Trigonal Ti4Sn2CP from first principles

Ti4Sn2CP was modelled from Ti2SnN (P63/mmc; itself a constructed crystal) by replacing N by P, then making a 1 + 1 superlattice of P and C (0001) planes (on the ordered crystal's own axes).

How was it computed?
VASP relaxed the cell in r2SCAN, with PBE PAW potentials (C, P, Ti_sv, Sn_d), a 520 eV cutoff, Gaussian smearing of 0.1 eV. A copy was also relaxed with PBEsol (VASP) and the machine-learned potential PET-OMat-S.

Computing times, on virtual CPUs of a shared Intel Xeon server
Method | k-points | One run
r2SCAN (VASP) | 14×14×3 | not given
r2SCAN (GPAW) | 14×14×3 | 3.4 min on 8 CPUs
PBEsol (VASP) | 14×14×3 | not given
OFR2 (VASP) | 14×14×3 | not given
TPSS (VASP) | 14×14×3 | not given
PET-OMat-S | n/a | under 1 s on 1 CPU
PBEsol+DMFT (w2dynamics) | 12×12×2 | not given
One run is the wall time to compute the 8-atom cell from scratch, at fixed geometry with those k-points, plus any analysis of its bands, orbitals and charges, which differs between methods. DMFT's k-points and times are for primitive cells, which can have fewer atoms, and one run covers its bands and all the iterations of its loop.

The formation energy's elemental references include diamond-cubic C and orthorhombic P. The density of states is a broadened average over interpolated bands, and can be 20% or more from the value at the Fermi level itself.

What does the calculation predict?
Property | r2SCAN | PBEsol | PET-OMat-S
Formation energy (eV/atom) | −0.796 | −0.809 | −0.750
Volume per atom (Å³) | 16.38 | 15.94 | 16.53
Bulk modulus (GPa) | n/a | n/a | 120
Density of states within 0.4 eV of E_F (states/eV per atom) | 0.57 | 0.58 | n/a

It has no band gap in r2SCAN, and the states at the Fermi level are mainly Ti d. Dynamical mean-field theory (PBEsol+DMFT in w2dynamics; U = 3.7 eV and J = 0.57 eV on Ti d; a static U of 2 eV on P p) describes the paramagnet at 600 K. Such results depend on U and J, and some true Mott insulators stay metals. The paramagnet is a Fermi liquid. It has a mass enhancement of 1.1 and no large unscreened d moment.

What is known of its stability?
At 0 K, PET-OMat-S finds no imaginary vibration in a supercell of 32 atoms.

Where are the atoms?
The crystal is trigonal (P-3m1). Its primitive cell in extended XYZ format, in Å:
8
Lattice="3.2811 0 0 -1.6405 2.8415 0 0 0 14.0512" pbc="T T T"
C 0 0 0
P 0 0 7.026
Ti 1.641 0.947 8.457
Ti 0 1.894 5.594
Ti 0 1.894 1.079
Ti 1.641 0.947 12.973
Sn 1.641 0.947 3.37
Sn 0 1.894 10.681